Relaxed structures: Fm-3m ScS(100) on P63/mmc Ti2AlN(0001)

3 cells of ScS(100) on 5 of Ti2AlN(0001), with [001] along [1-100]; the film is strained by −1.0% and −4.7% in the plane and +0.9% along its normal. The learned potential PET-MAD placed the film on the substrate, for up to three pairs of terminations. DFT then relaxed up to 6 Å on each side of the interface, with the rest of the substrate held and the rest of the film rigid, and the same atoms of each slab alone.

The interface (10 Al, 10 N, 15 S, 15 Sc and 20 Ti atoms), relaxed in r2SCAN+rVV10:
70
Lattice="0 5.1531 0 -7.4378 -2.5765 0 0 0 38.4" pbc="T T F"
Al -7.437 -0.862 7.065
Al -4.462 -0.862 7.065
Al -5.949 1.715 7.065
Al -2.974 1.715 7.065
Al -1.486 4.291 7.065
Ti -5.95 -1.719 9.292
Ti -4.463 0.858 9.292
Ti -1.488 0.858 9.292
Ti -2.975 3.434 9.292
Ti 0 3.434 9.292
N -5.951 0.001 10.464
N -2.976 0.001 10.464
N -0.001 0.001 10.464
N -4.464 2.577 10.464
N -1.489 2.577 10.464
Ti -4.464 -0.859 11.625
Ti -5.951 1.718 11.625
Ti -2.976 1.718 11.625
Ti -0.001 1.718 11.625
Ti -1.488 4.294 11.625
Al -5.95 -1.718 13.831
Al -4.463 0.859 13.831
Al -1.488 0.859 13.831
Al -2.975 3.435 13.831
Al 0 3.435 13.831
Ti -7.434 -0.861 16.079
Ti -4.464 -0.864 16.055
Ti -5.96 1.723 16.056
Ti -2.968 1.725 16.057
Ti -1.493 4.294 16.079
N -7.435 -2.56 17.24
N -5.961 -0.007 17.228
N -2.968 -0.01 17.223
N -4.466 2.569 17.196
N -1.495 2.593 17.234
Ti -4.459 0.836 18.308
Ti -5.926 -1.735 18.441
Ti -1.473 0.886 18.389
Ti -3.002 3.415 18.444
Ti -0.027 3.46 18.387
S -4.469 -0.58 20.371
S -6.948 2.039 20.538
S -1.985 2.043 20.543
Sc -6.95 -0.554 21.025
Sc -1.983 -0.548 21.018
Sc -4.466 2.056 21.002
Sc -4.468 -0.571 23.186
Sc -6.941 2.053 23.198
Sc -1.992 2.051 23.2
S -6.946 -0.527 23.535
S -1.987 -0.53 23.529
S -4.468 2.013 23.521
Sc -6.947 -0.541 26.081
S -4.468 -0.541 26.081
Sc -1.988 -0.541 26.081
S -6.947 2.036 26.081
Sc -4.468 2.036 26.081
S -1.988 2.036 26.081
S -6.949 -0.548 28.631
S -1.991 -0.548 28.631
S -4.47 2.028 28.631
Sc -4.469 -0.548 28.75
Sc -6.948 2.029 28.75
Sc -1.99 2.029 28.75
Sc -6.95 -0.546 31.098
Sc -1.992 -0.546 31.098
Sc -4.471 2.031 31.098
S -4.471 -0.546 31.471
S -6.951 2.03 31.471
S -1.992 2.03 31.471

The strained slab of Fm-3m ScS(100) alone (15 S and 15 Sc atoms), relaxed in r2SCAN+rVV10:
30
Lattice="0 5.1531 0 -7.4378 -2.5765 0 0 0 24" pbc="T T F"
S -4.47 -0.511 6.557
S -6.949 2.066 6.557
S -1.991 2.065 6.557
Sc -6.949 -0.511 6.955
Sc -1.991 -0.511 6.955
Sc -4.47 2.065 6.955
Sc -4.469 -0.511 9.266
Sc -6.948 2.066 9.266
Sc -1.989 2.066 9.266
S -6.948 -0.511 9.44
S -1.989 -0.511 9.44
S -4.469 2.066 9.44
Sc -6.947 -0.507 12.004
S -4.468 -0.507 12.004
Sc -1.989 -0.507 12.004
S -6.947 2.069 12.004
Sc -4.468 2.069 12.004
S -1.989 2.069 12.004
S -6.95 -0.515 14.554
S -1.991 -0.515 14.554
S -4.47 2.062 14.554
Sc -4.469 -0.515 14.673
Sc -6.949 2.062 14.673
Sc -1.99 2.062 14.673
Sc -6.951 -0.512 17.021
Sc -1.992 -0.512 17.021
Sc -4.471 2.064 17.021
S -4.472 -0.513 17.393
S -6.951 2.064 17.393
S -1.992 2.064 17.393
